Relaxed surfaces of TaSe3 (P21/m)

Miller indices refer to the conventional cell with roughly a = 10.3 Å, b = 3.5 Å, c = 15.8 Å, beta = 108.9°. A slab's termination, or an adsorbate's site, needn't be the most stable one. Unless it was free, the lattice is the bulk crystal's, which may come from another functional.

A (10-1) slab (36 Se and 12 Ta atoms), relaxed in r2SCAN+D4:
48
Lattice="3.4931 0 0 0 15.7369 0 0 0 32.3276" pbc="T T F"
Se 2.62 14.245 7.436
Se 0.873 5.949 8.268
Se 0.873 8.677 8.252
Se 0.873 11.596 8.387
Se 0.873 3.468 8.507
Se 2.62 0.332 8.96
Ta 0.873 14.116 9.428
Ta 2.62 10.044 9.65
Ta 2.62 4.833 9.935
Se 2.62 7.413 10.858
Se 2.62 12.783 10.857
Se 2.62 2.356 11.134
Se 0.873 9.994 11.623
Se 0.873 4.931 11.906
Se 0.873 15.336 11.902
Ta 0.873 7.508 12.831
Ta 0.873 2.316 13.107
Ta 2.62 13.99 13.324
Se 0.873 12.036 13.762
Se 2.62 8.884 14.234
Se 2.62 0.774 14.385
Se 2.62 3.685 14.52
Se 2.62 6.393 14.498
Se 0.873 13.85 15.308
Se 2.62 10.877 17.02
Se 0.873 2.597 17.829
Se 0.873 5.305 17.807
Se 0.873 8.215 17.943
Se 0.873 0.106 18.093
Se 2.62 12.691 18.566
Ta 0.873 10.736 19.003
Ta 2.62 6.674 19.221
Ta 2.62 1.482 19.497
Se 2.62 4.059 20.421
Se 2.62 9.391 20.425
Se 2.62 14.732 20.705
Se 0.873 6.634 21.194
Se 0.873 1.576 21.469
Se 0.873 11.944 21.471
Ta 0.873 4.156 22.393
Ta 0.873 14.683 22.677
Ta 2.62 10.61 22.899
Se 0.873 8.658 23.367
Se 2.62 5.522 23.821
Se 2.62 13.131 23.94
Se 2.62 0.313 24.075
Se 2.62 3.041 24.06
Se 0.873 10.482 24.892

A (100) slab (36 Se and 12 Ta atoms), relaxed in r2SCAN+D4 with the first 27 atoms held:
48
Lattice="3.4931 0 0 0 15.6325 0 0 0 34.9043" pbc="T T F"
Se 2.62 4.659 11.926
Se 2.62 9.905 12.102
Ta 0.873 0.451 13.014
Ta 0.873 5.833 13.51
Se 0.873 13.437 13.721
Se 2.62 7.778 13.787
Se 0.873 2.926 14.224
Se 2.62 0.261 14.959
Se 0.873 11.041 15.395
Se 2.62 5.382 15.461
Ta 2.62 12.986 15.672
Ta 2.62 2.736 16.169
Se 0.873 8.914 17.081
Se 0.873 14.16 17.256
Se 0.873 1.458 17.707
Se 0.873 3.838 17.824
Se 2.62 11.658 18.229
Se 0.873 7.114 18.812
Ta 2.62 9.062 19.083
Ta 0.873 12.944 19.73
Se 2.62 14.892 20.001
Se 0.873 10.348 20.584
Se 2.62 2.535 20.989
Se 2.62 4.915 21.106
Se 2.62 7.846 21.557
Se 2.62 13.091 21.732
Ta 0.873 3.637 22.644
Se 0.873 5.759 7.525
Se 2.62 8.498 8.588
Se 0.873 3.972 9.02
Ta 2.62 5.939 9.517
Se 2.62 11.57 9.822
Ta 0.873 9.703 10.157
Se 0.873 7.15 11.019
Se 2.62 14.973 11.341
Se 2.62 1.712 11.443
Ta 0.873 9.017 23.149
Se 0.873 1.022 23.364
Se 2.62 10.957 23.427
Se 0.873 6.113 23.891
Se 2.62 3.482 24.579
Se 2.62 8.552 25.084
Ta 2.62 0.776 25.343
Se 0.873 14.568 25.748
Ta 2.62 5.893 25.882
Se 0.873 1.836 26.995
Se 0.873 4.493 27.323
Se 0.873 7.087 27.401

A (10-2) slab (36 Se and 12 Ta atoms), relaxed in r2SCAN+D4 with the first 29 atoms held:
48
Lattice="3.4931 0 0 0 21.3714 0 0 0 32.6532" pbc="T T F"
Se 2.62 21.126 12.916
Ta 0.873 11.349 13.021
Ta 0.873 3.936 13.102
Se 0.873 6.692 13.126
Se 2.62 13.29 13.506
Se 2.62 9.514 13.693
Se 2.62 2.195 14.102
Se 0.873 16.309 14.495
Se 2.62 4.536 14.975
Se 0.873 18.65 15.367
Se 0.873 11.331 15.776
Se 0.873 7.555 15.963
Se 2.62 14.153 16.343
Ta 2.62 9.496 16.448
Ta 2.62 16.909 16.367
Se 0.873 21.091 16.554
Se 0.873 2.266 17.987
Ta 0.873 13.234 18.087
Se 0.873 8.482 18.159
Se 0.873 16.114 18.176
Se 2.62 18.803 18.338
Ta 2.62 0.312 18.427
Se 2.62 5.064 18.355
Se 2.62 11.28 18.527
Se 2.62 13.827 19.96
Ta 0.873 4.05 20.066
Ta 0.873 18.008 20.147
Se 0.873 20.764 20.171
Se 2.62 5.99 20.551
Se 0.873 2.207 7.434
Se 0.873 4.526 8.293
Se 2.62 0.065 9.243
Ta 2.62 2.799 9.305
Se 0.873 7.017 9.527
Se 2.62 18.712 10.918
Se 0.873 9.574 10.957
Ta 0.873 20.594 11.046
Se 0.873 2.046 11.127
Se 2.62 4.731 11.287
Se 2.62 12.37 11.311
Ta 2.62 7.617 11.378
Se 2.62 2.231 20.757
Se 2.62 16.299 21.167
Se 2.62 18.638 22.014
Se 0.873 4.152 22.76
Se 0.873 0.488 23.306
Ta 2.62 2.372 23.677
Se 0.873 2.669 25.548

A (101) slab (36 Se and 12 Ta atoms), relaxed in r2SCAN+D4:
48
Lattice="3.4931 0 0 0 21.1403 0 0 0 29.5598" pbc="T T F"
Se 2.62 0.739 7.243
Se 2.62 18.747 7.49
Se 2.62 16.253 8.421
Ta 0.873 20.447 8.468
Se 2.62 10.312 9.533
Se 2.62 13.913 9.549
Se 2.62 7.054 9.824
Se 0.873 4.107 10.071
Se 2.62 0.013 10.332
Ta 0.873 15.676 10.34
Se 0.873 18.413 10.402
Ta 0.873 8.839 10.703
Ta 2.62 5.169 11.776
Se 0.873 3.196 12.206
Se 2.62 16.392 12.213
Ta 2.62 19.178 12.19
Se 0.873 13.643 12.316
Se 2.62 9.847 12.406
Se 0.873 6.926 12.588
Se 0.873 20.924 13.137
Ta 2.62 14.248 14.212
Se 0.873 18.769 14.157
Se 2.62 5.109 14.505
Se 2.62 8.826 14.763
Se 0.873 12.315 14.797
Se 0.873 16.031 15.055
Ta 0.873 6.892 15.348
Se 2.62 2.371 15.403
Se 2.62 0.216 16.422
Se 2.62 14.215 16.972
Se 2.62 7.497 17.244
Se 0.873 11.293 17.154
Se 0.873 4.748 17.347
Ta 0.873 1.962 17.37
Se 2.62 17.945 17.354
Ta 0.873 15.971 17.784
Ta 2.62 12.302 18.856
Se 2.62 2.728 19.158
Ta 2.62 5.465 19.22
Se 0.873 21.128 19.228
Se 2.62 17.033 19.489
Se 0.873 14.086 19.735
Se 0.873 7.227 20.011
Se 0.873 10.829 20.027
Ta 2.62 0.693 21.092
Se 0.873 4.888 21.139
Se 0.873 2.393 22.07
Se 0.873 20.401 22.316
